Relaxed point defects in Cd2SnGeAs4 (I-4)

Each is one defect in a periodic cell, named by the atoms that it adds and removes. Nearby atoms may have rearranged, and its site needn't be the most stable one. Unless it was free, the lattice is the bulk crystal's, which may come from another functional.

One interstitial H atom (As24Cd12Ge6HSn6, charge +1), loosely relaxed in HSE06:
49
Lattice="3.0169 -9.0506 -5.807 3.0169 9.0506 -5.807 9.0506 -3.0169 5.807" pbc="T T T"
Cd 5.978 -3.003 -8.707
Ge 9.02 0.002 -8.719
Cd 6.034 3.032 -8.684
As 4.374 1.411 -7.367
As 4.415 -4.629 -7.321
As 7.59 -1.403 -7.331
Sn 5.895 -0.07 -5.891
Sn 5.982 -6.041 -5.805
Cd 8.961 -3.047 -5.819
As 7.174 1.758 -4.453
As 10.708 -1.684 -4.392
As 4.593 -7.622 -4.274
As 7.405 -4.475 -4.281
As 13.451 -4.474 -4.328
As 4.583 -1.61 -4.26
As 4.566 4.504 -4.312
H 7.677 0.753 -3.447
Cd 9.034 -6.04 -2.889
Ge 12.058 -3.073 -2.941
Ge 6.024 -3.038 -2.911
Cd 2.979 0.02 -2.908
Ge 5.889 3.105 -2.863
Cd 9.015 6.073 -2.89
Cd 9.428 -0.296 -2.647
As 10.648 -10.461 -1.519
As 7.453 -7.671 -1.514
As 4.619 -4.431 -1.474
As 10.622 -4.43 -1.515
As 1.418 -1.609 -1.519
As 7.437 -1.605 -1.51
As 4.56 1.612 -1.499
As 10.645 1.673 -1.496
As 7.417 4.44 -1.531
Sn 9.071 -9.052 -0.024
Cd 6.129 -6.032 0.013
Cd 12.038 -6.049 0.003
Sn 3.011 -3.001 -0.014
Sn 9.034 -3.026 -0.005
Cd 6.017 0.019 0.009
Cd 12.045 0.008 0.004
Sn 8.98 3.014 -0.013
Cd 12.06 6.025 0.003
As 10.44 -7.473 1.53
As 4.394 -1.411 1.513
As 10.432 -1.421 1.5
As 7.622 1.423 1.529
As 7.636 -4.575 1.558
Ge 9.058 -6.023 2.886
Ge 9.04 -0.005 2.893

One interstitial H atom (As24Cd12Ge6HSn6, atomic moments summing to 0.6 μB), loosely relaxed in HSE06:
49
Lattice="3.0169 -9.0506 -5.807 3.0169 9.0506 -5.807 9.0506 -3.0169 5.807" pbc="T T T"
Cd 6.033 -0.006 -11.607
Cd 5.97 -3.006 -8.703
Ge 9.028 -0.002 -8.732
Cd 6.036 3.038 -8.683
As 4.355 1.428 -7.393
As 4.411 -4.634 -7.312
As 7.584 -1.39 -7.348
Sn 5.875 -0.059 -5.908
Sn 5.993 -6.043 -5.807
Cd 8.942 -3.034 -5.831
As 10.691 -1.674 -4.404
As 7.169 1.757 -4.449
As 4.598 -7.611 -4.274
As 7.414 -4.48 -4.288
As 13.452 -4.468 -4.326
As 4.588 -1.605 -4.266
As 4.564 4.503 -4.3
H 7.64 0.71 -3.428
Ge 12.041 -3.068 -2.951
Cd 9.028 -6.043 -2.894
Ge 6.006 -3.057 -2.908
Cd 2.987 0.009 -2.919
Ge 5.901 3.112 -2.854
Cd 9.02 6.067 -2.899
Cd 9.42 -0.275 -2.657
As 10.651 -10.466 -1.52
As 7.449 -7.671 -1.511
As 10.618 -4.431 -1.521
As 1.436 -1.606 -1.503
As 7.441 -1.618 -1.525
As 4.571 1.61 -1.507
As 10.651 1.679 -1.493
As 7.424 4.453 -1.518
As 4.614 -4.452 -1.445
Sn 9.073 -9.052 -0.024
Cd 6.129 -6.041 0.037
Cd 12.036 -6.04 0.011
Sn 3.016 -3.008 0.004
Sn 9.035 -3.021 -0.005
Cd 6.034 0.013 -0.003
Cd 12.044 0.007 0.007
Sn 8.981 3.014 -0.008
As 10.443 -7.476 1.528
As 4.417 -1.413 1.507
As 10.439 -1.425 1.507
As 7.623 1.426 1.533
As 7.643 -4.569 1.559
Ge 9.069 -6.016 2.891
Ge 9.04 -0.009 2.894

One interstitial H atom (As24Cd12Ge6HSn6, charge -1), loosely relaxed in HSE06:
49
Lattice="3.0169 -9.0506 -5.807 3.0169 9.0506 -5.807 9.0506 -3.0169 5.807" pbc="T T T"
Cd 6.029 -2.973 -8.672
Cd 6.034 3.043 -8.667
As 4.463 -4.613 -7.283
As 7.699 -1.447 -7.305
As 4.478 1.404 -7.284
Cd 9.246 -3.112 -5.905
Cd 3.037 -9.008 -5.776
Cd 3.069 -2.957 -5.769
Sn 6.126 -0.014 -5.824
Sn 6.051 -5.992 -5.748
As 7.485 -4.369 -4.297
As 13.492 -4.42 -4.275
As 10.687 -1.578 -4.29
H 4.552 1.628 -4.268
As 7.508 1.59 -4.33
As 4.573 4.546 -4.348
As 4.646 -7.59 -4.239
As 4.667 -1.519 -4.243
Ge 5.521 2.544 -3.353
Ge 6.055 -9.045 -2.886
Cd 9.068 -5.993 -2.902
Ge 6.063 -2.983 -2.898
Ge 12.108 -2.985 -2.9
Cd 9.069 0.002 -2.907
Cd 2.991 0.021 -2.799
Cd 8.958 5.959 -2.713
As 7.335 4.195 -1.664
As 10.654 -10.441 -1.516
As 7.486 -7.619 -1.501
As 4.642 -4.393 -1.502
As 10.674 -4.385 -1.498
As 1.407 -1.62 -1.481
As 7.489 -1.586 -1.486
As 10.605 1.659 -1.541
As 4.576 1.548 -1.342
Cd 12.055 0.076 -0.061
Sn 9.027 3.135 -0.065
Sn 9.083 -9.031 0.002
Cd 6.108 -5.963 0.032
Sn 3.065 -2.975 0.009
Sn 9.094 -2.979 0.027
Cd 6.126 0.001 0.114
As 10.482 -7.431 1.522
As 10.502 -1.377 1.537
As 7.727 1.502 1.541
As 7.675 -4.525 1.58
As 4.471 -1.428 1.578
Ge 9.052 -6.03 2.901
Ge 9.076 0.026 2.911
